Relaxed structures from a DFT study of V on Nb's site in Nb (Im-3m)

They can include metastable forms and reference structures, such as a clean host or a free molecule. Learned potentials proposed many of the starting structures, and made any amorphous part.

A periodic cell (Nb215V, net moment 1.8 μB), relaxed in r2SCAN:
216
Lattice="-9.9131 9.9131 9.9131 9.9131 -9.9131 9.9131 9.9131 9.9131 -9.9131" pbc="T T T"
Nb 8.278 8.278 -8.278
Nb 6.609 6.609 -6.609
Nb 9.913 6.613 -6.613
Nb 6.613 9.913 -6.613
Nb 4.957 4.957 -4.957
Nb 8.26 4.958 -4.958
Nb 11.566 4.958 -4.958
Nb 4.958 8.26 -4.958
Nb 8.262 8.262 -4.968
Nb 4.958 11.566 -4.958
Nb 3.304 3.304 -3.304
Nb 6.608 3.304 -3.304
Nb 9.913 3.304 -3.304
Nb 13.219 3.304 -3.304
Nb 3.304 6.608 -3.304
Nb 6.609 6.609 -3.305
Nb 9.913 6.61 -3.308
Nb 3.304 9.913 -3.304
Nb 6.61 9.913 -3.308
Nb 3.304 13.219 -3.304
Nb 4.945 1.651 -1.651
Nb 8.258 1.652 -1.652
Nb 11.568 1.652 -1.652
Nb 14.881 1.651 -1.651
Nb 1.651 4.945 -1.651
Nb 4.955 4.955 -1.653
Nb 8.26 4.957 -1.653
Nb 11.566 4.957 -1.653
Nb 1.652 8.258 -1.652
Nb 4.957 8.26 -1.653
Nb 8.261 8.261 -1.655
Nb 1.652 11.568 -1.652
Nb 4.957 11.566 -1.653
Nb 1.651 14.881 -1.651
Nb 1.635 1.635 -1.635
V 0 0 0
Nb 3.28 0 0
Nb 6.608 0 0
Nb 9.913 0 0
Nb 13.219 0 0
Nb 16.546 0 0
Nb 0 3.28 0
Nb 3.3 3.3 0
Nb 6.605 3.303 0
Nb 9.913 3.304 0
Nb 13.221 3.303 0
Nb 0 6.608 0
Nb 3.303 6.605 0
Nb 6.609 6.609 0
Nb 9.913 6.609 0
Nb 0 9.913 0
Nb 3.304 9.913 0
Nb 6.609 9.913 0
Nb 0 13.219 0
Nb 3.303 13.221 0
Nb 0 16.546 0
Nb 1.635 -1.635 1.635
Nb -1.635 1.635 1.635
Nb 1.635 1.635 1.635
Nb 4.945 -1.651 1.651
Nb 8.258 -1.652 1.652
Nb 11.568 -1.652 1.652
Nb 14.881 -1.651 1.651
Nb 4.945 1.651 1.651
Nb 8.258 1.652 1.652
Nb 11.568 1.652 1.652
Nb 14.881 1.651 1.651
Nb -1.651 4.945 1.651
Nb 1.651 4.945 1.651
Nb 4.955 4.955 1.653
Nb 8.26 4.957 1.653
Nb 11.566 4.957 1.653
Nb -1.652 8.258 1.652
Nb 1.652 8.258 1.652
Nb 4.957 8.26 1.653
Nb 8.261 8.261 1.655
Nb -1.652 11.568 1.652
Nb 1.652 11.568 1.652
Nb 4.957 11.566 1.653
Nb -1.651 14.881 1.651
Nb 1.651 14.881 1.651
Nb 3.304 -3.304 3.304
Nb 6.608 -3.304 3.304
Nb 9.913 -3.304 3.304
Nb 13.219 -3.304 3.304
Nb 0 0 3.28
Nb 3.3 0 3.3
Nb 6.605 0 3.303
Nb 9.913 0 3.304
Nb 13.221 0 3.303
Nb -3.304 3.304 3.304
Nb 0 3.3 3.3
Nb 3.304 3.304 3.304
Nb 6.608 3.304 3.304
Nb 9.913 3.304 3.304
Nb 13.219 3.304 3.304
Nb -3.304 6.608 3.304
Nb 0 6.605 3.303
Nb 3.304 6.608 3.304
Nb 6.609 6.609 3.305
Nb 9.913 6.61 3.308
Nb -3.304 9.913 3.304
Nb 0 9.913 3.304
Nb 3.304 9.913 3.304
Nb 6.61 9.913 3.308
Nb -3.304 13.219 3.304
Nb 0 13.221 3.303
Nb 3.304 13.219 3.304
Nb 1.651 -1.651 4.945
Nb -1.651 1.651 4.945
Nb 1.651 1.651 4.945
Nb 4.957 -4.957 4.957
Nb 8.26 -4.958 4.958
Nb 11.566 -4.958 4.958
Nb 4.955 -1.653 4.955
Nb 8.26 -1.653 4.957
Nb 11.566 -1.653 4.957
Nb 4.955 1.653 4.955
Nb 8.26 1.653 4.957
Nb 11.566 1.653 4.957
Nb -4.957 4.957 4.957
Nb -1.653 4.955 4.955
Nb 1.653 4.955 4.955
Nb 4.957 4.957 4.957
Nb 8.26 4.958 4.958
Nb 11.566 4.958 4.958
Nb -4.958 8.26 4.958
Nb -1.653 8.26 4.957
Nb 1.653 8.26 4.957
Nb 4.958 8.26 4.958
Nb 8.262 8.262 4.968
Nb -4.958 11.566 4.958
Nb -1.653 11.566 4.957
Nb 1.653 11.566 4.957
Nb 4.958 11.566 4.958
Nb 6.609 -6.609 6.609
Nb 9.913 -6.613 6.613
Nb 3.304 -3.304 6.608
Nb 6.609 -3.305 6.609
Nb 9.913 -3.308 6.61
Nb 0 0 6.608
Nb 3.303 0 6.605
Nb 6.609 0 6.609
Nb 9.913 0 6.609
Nb -3.304 3.304 6.608
Nb 0 3.303 6.605
Nb 3.304 3.304 6.608
Nb 6.609 3.305 6.609
Nb 9.913 3.308 6.61
Nb -6.609 6.609 6.609
Nb -3.305 6.609 6.609
Nb 0 6.609 6.609
Nb 3.305 6.609 6.609
Nb 6.609 6.609 6.609
Nb 9.913 6.613 6.613
Nb -6.613 9.913 6.613
Nb -3.308 9.913 6.61
Nb 0 9.913 6.609
Nb 3.308 9.913 6.61
Nb 6.613 9.913 6.613
Nb 8.278 -8.278 8.278
Nb 4.958 -4.958 8.26
Nb 8.262 -4.968 8.262
Nb 1.652 -1.652 8.258
Nb 4.957 -1.653 8.26
Nb 8.261 -1.655 8.261
Nb -1.652 1.652 8.258
Nb 1.652 1.652 8.258
Nb 4.957 1.653 8.26
Nb 8.261 1.655 8.261
Nb -4.958 4.958 8.26
Nb -1.653 4.957 8.26
Nb 1.653 4.957 8.26
Nb 4.958 4.958 8.26
Nb 8.262 4.968 8.262
Nb -8.278 8.278 8.278
Nb -4.968 8.262 8.262
Nb -1.655 8.261 8.261
Nb 1.655 8.261 8.261
Nb 4.968 8.262 8.262
Nb 8.278 8.278 8.278
Nb 6.613 -6.613 9.913
Nb 3.304 -3.304 9.913
Nb 6.61 -3.308 9.913
Nb 0 0 9.913
Nb 3.304 0 9.913
Nb 6.609 0 9.913
Nb -3.304 3.304 9.913
Nb 0 3.304 9.913
Nb 3.304 3.304 9.913
Nb 6.61 3.308 9.913
Nb -6.613 6.613 9.913
Nb -3.308 6.61 9.913
Nb 0 6.609 9.913
Nb 3.308 6.61 9.913
Nb 6.613 6.613 9.913
Nb 4.958 -4.958 11.566
Nb 1.652 -1.652 11.568
Nb 4.957 -1.653 11.566
Nb -1.652 1.652 11.568
Nb 1.652 1.652 11.568
Nb 4.957 1.653 11.566
Nb -4.958 4.958 11.566
Nb -1.653 4.957 11.566
Nb 1.653 4.957 11.566
Nb 4.958 4.958 11.566
Nb 3.304 -3.304 13.219
Nb 0 0 13.219
Nb 3.303 0 13.221
Nb -3.304 3.304 13.219
Nb 0 3.303 13.221
Nb 3.304 3.304 13.219
Nb 1.651 -1.651 14.881
Nb -1.651 1.651 14.881
Nb 1.651 1.651 14.881
Nb 0 0 16.546
